Relaxed structures: P-3m1 Pd3P2S8(0001) on P63/mmc WSe2(0001)

1 cell of Pd3P2S8(0001) on 4 of WSe2(0001), with [2-1-10] along [11-20]; the film is strained by −3.9% and −3.9% in the plane and +2.9% along its normal. The learned potential PET-MAD placed the film on the substrate, for up to three pairs of terminations. DFT then relaxed up to 6 Å on each side of the interface, with the rest of the substrate held and the rest of the film rigid, and the same atoms of each slab alone.

The interface (6 P, 9 Pd, 24 S, 32 Se and 16 W atoms), relaxed in r2SCAN+rVV10:
87
Lattice="6.5986 0 0 -3.2993 5.7146 0 0 0 64" pbc="T T F"
Se 1.656 0.946 7.053
Se 4.955 0.946 7.053
Se 0.006 3.803 7.053
Se 3.306 3.803 7.053
W 0.004 1.898 8.717
W 3.303 1.898 8.717
W -1.646 4.755 8.717
W 1.653 4.755 8.717
Se 1.653 0.945 10.377
Se 4.953 0.945 10.377
Se 0.004 3.803 10.377
Se 3.303 3.803 10.377
Se 0 1.905 13.693
Se 3.299 1.905 13.693
Se -1.65 4.762 13.693
Se 1.65 4.762 13.693
W 1.65 0.952 15.36
W 4.949 0.952 15.36
W 0 3.81 15.36
W 3.299 3.81 15.36
Se 0 1.905 17.026
Se 3.299 1.905 17.026
Se -1.65 4.762 17.026
Se 1.65 4.762 17.026
Se 1.65 0.952 20.235
Se 4.949 0.952 20.235
Se 0 3.81 20.235
Se 3.299 3.81 20.235
W 0 1.905 21.901
W 3.299 1.905 21.901
W -1.65 4.762 21.901
W 1.65 4.762 21.901
Se 1.65 0.952 23.568
Se 4.949 0.952 23.568
Se 0 3.81 23.568
Se 3.299 3.81 23.568
Se 3.315 1.906 26.848
Se 0.016 1.906 26.852
Se -1.633 4.762 26.852
Se 1.665 4.762 26.852
W 1.669 0.954 28.517
W 4.962 0.955 28.516
W 0.016 3.81 28.52
W 3.316 3.808 28.517
Se 0.016 1.9 30.179
Se 3.316 1.906 30.187
Se -1.637 4.765 30.181
Se 1.671 4.766 30.179
S 0.092 3.788 33.245
P 0.097 3.79 35.138
S 0.099 1.97 36.221
S -1.478 4.701 36.221
S 1.676 4.699 36.218
Pd -1.548 2.839 37.641
Pd 1.748 2.839 37.639
Pd 0.1 5.693 37.639
S 1.818 0.972 39.054
S 4.98 0.973 39.055
S 3.399 3.71 39.056
P 3.399 1.884 40.124
S 0.102 3.79 40.711
S 3.398 1.883 42.032
P 0.1 3.79 42.619
S 0.099 1.964 43.689
S -1.481 4.708 43.685
S 1.68 4.702 43.692
Pd -1.546 2.835 45.108
Pd 1.75 2.842 45.11
Pd 0.092 5.697 45.108
S 1.806 0.982 46.531
S 4.975 0.961 46.525
S 3.415 3.713 46.531
P 3.399 1.884 47.597
S 0.102 3.79 48.185
S 3.398 1.883 49.506
P 0.1 3.79 50.093
S 0.1 1.963 51.164
S -1.484 4.704 51.159
S 1.679 4.706 51.163
Pd -1.553 2.838 52.568
Pd 1.748 2.841 52.572
Pd 0.096 5.698 52.57
S 1.816 0.976 53.984
S 4.977 0.975 53.982
S 3.401 3.712 53.986
P 3.398 1.888 55.063
S 3.397 1.883 56.961

The strained slab of P-3m1 Pd3P2S8(0001) alone (6 P, 9 Pd and 24 S atoms), relaxed in r2SCAN+rVV10:
39
Lattice="6.5986 0 0 -3.2993 5.7146 0 0 0 38.4" pbc="T T F"
S 0.101 3.786 7.336
P 0.102 3.788 9.227
S 0.103 1.969 10.314
S -1.473 4.699 10.313
S 1.678 4.698 10.312
Pd -1.543 2.839 11.732
Pd 1.75 2.839 11.732
Pd 0.103 5.691 11.732
S 1.822 0.971 13.147
S 4.983 0.972 13.146
S 3.403 3.708 13.148
P 3.403 1.883 14.216
S 0.107 3.789 14.803
S 3.402 1.883 16.124
P 0.104 3.789 16.711
S 0.103 1.963 17.781
S -1.477 4.707 17.777
S 1.684 4.701 17.784
Pd -1.542 2.835 19.2
Pd 1.754 2.841 19.202
Pd 0.096 5.696 19.2
S 1.81 0.981 20.623
S 4.979 0.96 20.616
S 3.419 3.712 20.623
P 3.403 1.883 21.689
S 0.107 3.789 22.277
S 3.402 1.883 23.598
P 0.104 3.789 24.185
S 0.104 1.963 25.256
S -1.48 4.703 25.251
S 1.683 4.705 25.255
Pd -1.548 2.838 26.66
Pd 1.752 2.84 26.665
Pd 0.1 5.698 26.662
S 1.821 0.976 28.076
S 4.982 0.974 28.074
S 3.405 3.711 28.078
P 3.403 1.887 29.155
S 3.402 1.882 31.053
